Relaxed point defects in MgCoSi (P4/nmm)

Each is one defect in a periodic cell, named by the atoms that it adds and removes. Nearby atoms may have rearranged, and its site needn't be the most stable one. Unless it was free, the lattice is the bulk crystal's, which may come from another functional.

One Mg vacancy (Co16Mg15Si16), relaxed in r2SCAN:
47
Lattice="0 7.5695 -6.0546 7.5695 0 -6.0546 0 -7.5695 -6.0546" pbc="T T T"
Mg 6.638 -0.931 -16.165
Mg 4.745 0.946 -14.102
Si 6.616 -4.723 -13.38
Si 2.846 -0.954 -13.38
Si 6.654 -0.915 -13.363
Si 6.654 2.807 -13.363
Co 6.625 -2.837 -12.108
Co 4.733 -0.945 -12.108
Co 2.86 0.946 -12.127
Co 6.625 0.946 -12.098
Co 4.733 2.837 -12.108
Co 6.625 4.729 -12.108
Si 0.946 0.946 -10.98
Si 4.731 -2.839 -10.854
Si 4.731 4.731 -10.854
Si 4.743 0.946 -10.844
Mg 2.841 -4.728 -10.118
Mg 6.638 -4.746 -10.11
Mg 2.823 -0.931 -10.11
Mg 6.621 -0.949 -10.118
Mg 2.823 2.823 -10.11
Mg 6.621 2.841 -10.118
Mg 0.946 -2.825 -8.048
Mg 4.731 -2.839 -8.031
Mg 4.717 0.946 -8.048
Mg 0.946 4.717 -8.048
Mg 4.731 4.731 -8.031
Si 2.846 -4.723 -7.326
Si 6.616 -0.954 -7.326
Si 2.807 -0.915 -7.308
Si 2.807 2.807 -7.308
Co 0.946 -4.71 -6.073
Co 2.837 -2.837 -6.054
Co 4.729 -0.945 -6.054
Co 6.602 0.946 -6.073
Co 4.729 2.837 -6.054
Co 2.837 4.729 -6.054
Co 0.946 6.602 -6.073
Co 0.946 -0.945 -6.043
Co 2.837 0.946 -6.043
Co 0.946 2.837 -6.043
Si 0.946 -2.826 -4.789
Si 0.946 0.946 -4.808
Si 4.718 0.946 -4.789
Si 0.946 4.718 -4.789
Mg 2.841 -0.949 -4.063
Mg 0.946 0.946 -1.986

One Co vacancy (Co15Mg16Si16), relaxed in r2SCAN:
47
Lattice="0 7.5695 -6.0546 7.5695 0 -6.0546 0 -7.5695 -6.0546" pbc="T T T"
Mg 6.643 -0.917 -16.184
Mg 4.713 0.946 -14.06
Si 6.602 -4.722 -13.389
Si 6.644 -0.955 -13.389
Si 6.644 2.848 -13.389
Si 2.839 -0.861 -13.187
Co 2.839 -2.841 -12.093
Co 6.623 -2.839 -12.109
Co 4.778 -0.993 -12.109
Co 6.625 0.946 -12.125
Co 4.778 2.885 -12.109
Co 6.623 4.731 -12.109
Si 1.032 0.946 -11.031
Si 4.646 0.946 -11.031
Si 4.74 -2.86 -10.829
Si 4.74 4.752 -10.829
Mg 2.839 -0.929 -10.159
Mg 2.839 2.821 -10.159
Mg 2.839 -4.751 -10.087
Mg 6.643 -4.76 -10.13
Mg 6.604 -0.917 -10.13
Mg 6.604 2.809 -10.13
Mg 0.966 0.946 -8.077
Mg 4.711 0.946 -8.077
Mg 0.976 -2.858 -8.034
Mg 4.701 -2.858 -8.034
Mg 0.976 4.75 -8.034
Mg 4.701 4.75 -8.034
Si 6.602 -0.955 -7.335
Si 2.839 -0.947 -7.316
Si 2.839 2.84 -7.316
Si 2.839 -4.816 -7.133
Co 0.899 -4.684 -6.055
Co 0.951 -0.941 -6.055
Co 4.726 -0.941 -6.055
Co 2.839 0.946 -6.055
Co 6.621 0.946 -6.071
Co 0.951 2.833 -6.055
Co 4.726 2.833 -6.055
Co 0.899 6.576 -6.055
Co 2.839 -2.836 -6.038
Si 0.937 -2.817 -4.775
Si 0.945 0.946 -4.793
Si 4.732 0.946 -4.793
Si 0.937 4.71 -4.775
Mg 2.839 -0.926 -4.033
Mg 0.964 0.946 -1.95

One Si vacancy (Co16Mg16Si15), relaxed in r2SCAN:
47
Lattice="0 7.5695 -6.0546 7.5695 0 -6.0546 0 -7.5695 -6.0546" pbc="T T T"
Mg 6.703 -0.866 -16.203
Mg 4.721 0.946 -14.076
Si 6.626 -0.943 -13.363
Si 6.626 2.836 -13.363
Si 6.628 -4.736 -13.331
Si 2.834 -0.941 -13.331
Co 4.723 -4.72 -12.098
Co 2.849 -2.846 -12.098
Co 6.613 -2.831 -12.098
Co 4.738 -0.957 -12.098
Co 2.825 0.946 -12.13
Co 6.622 0.946 -12.094
Co 4.738 2.849 -12.098
Co 6.613 4.723 -12.098
Si 4.699 0.946 -10.87
Si 4.731 -2.839 -10.827
Si 4.731 4.731 -10.827
Mg 6.703 -4.811 -10.149
Mg 2.84 -4.73 -10.11
Mg 2.759 -0.866 -10.149
Mg 6.622 -0.947 -10.11
Mg 2.759 2.759 -10.149
Mg 6.622 2.84 -10.11
Mg 0.946 -2.849 -8.021
Mg 4.731 -2.839 -8.035
Mg 0.946 0.946 -8.011
Mg 4.741 0.946 -8.021
Mg 0.946 4.741 -8.021
Mg 4.731 4.731 -8.035
Si 2.834 -4.736 -7.276
Si 2.836 -0.943 -7.308
Si 6.628 -0.941 -7.276
Si 2.836 2.836 -7.308
Co 0.946 -4.745 -6.076
Co 6.637 0.946 -6.076
Co 0.946 6.637 -6.076
Co 2.849 -2.831 -6.043
Co 4.723 -0.957 -6.043
Co 0.946 -0.947 -6.039
Co 2.839 0.946 -6.039
Co 0.946 2.839 -6.039
Si 0.946 -2.871 -4.816
Si 0.946 0.946 -4.774
Si 4.763 0.946 -4.816
Si 0.946 4.763 -4.816
Mg 2.84 -0.947 -4.055
Mg 0.946 0.946 -1.978
